Relaxed surfaces of MnCs2Cl6 (Fm-3m)

Miller indices refer to the conventional cell with roughly a = 10.1 Å. A slab's termination, or an adsorbate's site, needn't be the most stable one. Unless it was free, the lattice is the bulk crystal's, which may come from another functional.

A (111) slab (24 Cl, 8 Cs and 4 Mn atoms), relaxed in r2SCAN+rVV10+U:
36
Lattice="7.1425 0 0 0 12.3711 0 0 0 25.1277" pbc="T T F"
Cs 3.571 2.063 8.244
Cs 0 8.249 8.244
Cl 0 2.247 8.31
Cl 1.626 5.064 8.31
Cl 5.516 5.064 8.31
Cl 3.571 8.433 8.31
Cl 1.945 11.25 8.31
Cl 5.197 11.25 8.31
Mn 0 4.125 9.623
Mn 3.571 10.311 9.623
Cl 1.627 3.186 10.964
Cl 5.516 3.186 10.964
Cl 0 6.003 10.965
Cl 1.945 9.371 10.964
Cl 5.198 9.371 10.964
Cl 3.571 12.189 10.965
Cs 0 0.001 11.111
Cs 3.571 6.186 11.111
Cs 0 4.123 14.017
Cs 3.571 10.308 14.017
Cl 1.627 0.938 14.163
Cl 5.516 0.938 14.163
Cl 3.571 4.306 14.163
Cl 1.945 7.124 14.163
Cl 5.198 7.124 14.163
Cl 0 10.492 14.163
Mn 3.571 6.184 15.504
Mn 0 12.37 15.504
Cl 0 1.876 16.818
Cl 1.945 5.245 16.818
Cl 5.197 5.245 16.818
Cl 3.571 8.062 16.818
Cl 1.626 11.431 16.818
Cl 5.516 11.431 16.818
Cs 3.571 2.061 16.883
Cs 0 8.246 16.883

A (331) slab (60 Cl, 20 Cs and 10 Mn atoms), relaxed in r2SCAN+rVV10+U:
90
Lattice="7.1425 0 0 0 31.1333 0 0 0 31.1311" pbc="T T F"
Cl 1.62 29.786 8.23
Cl 5.523 29.786 8.23
Cs 3.571 27.026 9.25
Cl 0 27.186 9.3
Mn 0 29.434 9.782
Cl 0 0.541 10.318
Cs 3.571 0.648 10.349
Cl 1.62 8.545 10.496
Cl 5.522 8.545 10.496
Cl 1.947 24.098 10.539
Cl 5.195 24.098 10.539
Cl 1.631 29.066 11.4
Cl 5.512 29.066 11.4
Cs 3.571 5.796 11.529
Cl 0 5.938 11.548
Cs 0 21.335 11.591
Cl 3.571 21.486 11.604
Mn 0 8.182 12.046
Mn 3.571 23.728 12.108
Cl 0 10.421 12.597
Cs 3.571 10.514 12.63
Cl 3.571 25.967 12.64
Cs 0 26.203 12.706
Cl 1.949 2.819 12.757
Cl 5.193 2.819 12.757
Cl 1.623 18.404 12.889
Cl 5.519 18.404 12.889
Cl 1.629 7.803 13.662
Cl 5.513 7.803 13.662
Cl 1.944 23.366 13.706
Cl 5.199 23.366 13.706
Cs 0 31.102 13.812
Cl 3.571 0.212 13.851
Cs 3.571 15.655 13.899
Cl 0 15.782 13.915
Mn 3.571 2.454 14.353
Mn 0 18.019 14.453
Cl 3.571 4.696 14.872
Cs 0 4.915 14.957
Cl 0 20.251 14.993
Cs 3.571 20.514 15.045
Cl 1.952 12.675 15.074
Cl 5.191 12.675 15.074
Cl 1.625 28.221 15.196
Cl 5.518 28.221 15.196
Cl 1.946 2.093 15.934
Cl 5.196 2.093 15.934
Cs 0 9.801 16.086
Cl 3.571 10.063 16.139
Cl 1.62 17.638 16.059
Cl 5.523 17.638 16.059
Cs 3.571 25.4 16.172
Cl 0 25.618 16.258
Mn 3.571 12.295 16.68
Mn 0 27.86 16.776
Cl 3.571 14.531 17.217
Cs 0 14.66 17.233
Cl 0 30.102 17.278
Cs 3.571 30.346 17.317
Cl 1.627 6.947 17.426
Cl 5.515 6.947 17.426
Cl 1.942 22.511 17.47
Cl 5.2 22.511 17.47
Cl 1.948 11.91 18.244
Cl 5.195 11.91 18.244
Cs 3.571 4.111 18.423
Cl 1.622 27.495 18.373
Cl 5.52 27.495 18.373
Cl 0 4.346 18.491
Cs 0 19.802 18.502
Cl 3.571 19.894 18.534
Mn 0 6.585 19.024
Mn 3.571 22.133 19.086
Cl 0 8.827 19.528
Cs 3.571 8.981 19.539
Cl 3.571 24.377 19.583
Cs 0 24.52 19.601
Cl 1.941 1.247 19.73
Cl 5.202 1.247 19.73
Cl 1.624 6.215 20.593
Cl 5.518 6.215 20.593
Cl 1.951 21.77 20.635
Cl 5.192 21.77 20.635
Cs 0 29.665 20.779
Cl 3.571 29.772 20.811
Mn 3.571 0.879 21.347
Cl 3.571 3.127 21.831
Cs 0 3.289 21.878
Cl 1.951 0.527 22.899
Cl 5.191 0.527 22.899

A (110) slab (24 Cl, 8 Cs and 4 Mn atoms), relaxed in r2SCAN+rVV10+U:
36
Lattice="7.1425 0 0 0 10.101 0 0 0 30.3449" pbc="T T F"
Cl 1.618 0 8.23
Cl 5.524 0 8.23
Mn 0 0 9.823
Cl 0 2.301 9.85
Cs 3.571 2.418 9.849
Cs 3.571 7.683 9.849
Cl 0 7.8 9.85
Cl 1.63 0 11.483
Cl 5.513 0 11.483
Cl 1.95 5.05 11.725
Cl 5.193 5.05 11.725
Cs 0 2.515 13.388
Cl 3.571 2.752 13.368
Mn 3.571 5.05 13.361
Cl 3.571 7.349 13.368
Cs 0 7.586 13.388
Cl 1.946 5.05 14.983
Cl 5.196 5.05 14.983
Cl 1.625 0 15.362
Cl 5.517 0 15.362
Mn 0 0 16.984
Cl 0 2.299 16.976
Cs 3.571 2.536 16.957
Cs 3.571 7.565 16.957
Cl 0 7.802 16.976
Cl 1.622 0 18.619
Cl 5.521 0 18.619
Cl 1.941 5.05 18.861
Cl 5.201 5.05 18.861
Cs 0 2.632 20.496
Cl 3.571 2.749 20.495
Mn 3.571 5.05 20.522
Cl 3.571 7.352 20.495
Cs 0 7.469 20.496
Cl 1.953 5.05 22.114
Cl 5.189 5.05 22.114

A (211) slab (36 Cl, 12 Cs and 6 Mn atoms, net moment 0.1 μB), relaxed in r2SCAN+rVV10+U with the first 19 atoms held:
54
Lattice="7.1425 0 0 0 17.4954 0 0 0 29.6897" pbc="T T F"
Cl 3.571 1.327 13.067
Cs 0 1.458 13.252
Mn 0 5.832 13.252
Cs 0 10.206 13.252
Cl 3.571 10.336 13.437
Cl 1.626 4.505 14.191
Cl 5.517 4.505 14.191
Cl 1.946 12.991 14.376
Cl 5.197 12.991 14.376
Cl 0 7.159 15.129
Cs 3.571 7.29 15.314
Mn 3.571 11.664 15.314
Cs 3.571 16.037 15.314
Cl 0 16.168 15.499
Cl 1.946 10.336 16.253
Cl 5.197 10.336 16.253
Cl 1.626 1.327 16.437
Cl 5.517 1.327 16.437
Cl 3.571 12.991 17.191
Cl 1.574 13.055 8.252
Cl 5.569 13.055 8.252
Cs 0 16.138 9.109
Cl 3.571 16.214 9.291
Mn 0 11.924 9.391
Cl 1.571 10.469 10.055
Cl 5.571 10.469 10.055
Cl 1.949 1.369 10.255
Cl 5.194 1.369 10.255
Mn 3.571 0.033 11.163
Cs 3.571 4.41 11.22
Cl 0 13.207 11.222
Cs 3.571 13.151 11.171
Cl 0 4.502 11.386
Cl 1.942 16.186 12.103
Cl 5.201 16.186 12.103
Cl 1.621 7.156 12.329
Cl 5.522 7.156 12.329
Cs 0 4.373 17.343
Cs 0 13.073 17.443
Mn 0 17.488 17.387
Cl 3.571 4.514 17.587
Cl 1.628 16.169 18.318
Cl 5.515 16.169 18.318
Cl 1.956 7.18 18.468
Cl 5.186 7.18 18.468
Cl 0 1.334 19.255
Cs 3.571 1.482 19.37
Mn 3.571 5.859 19.444
Cs 3.571 10.219 19.365
Cl 0 10.512 19.872
Cl 1.943 4.561 20.395
Cl 5.2 4.561 20.395
Cl 3.571 7.241 21.309
Cs 0 7.427 21.265
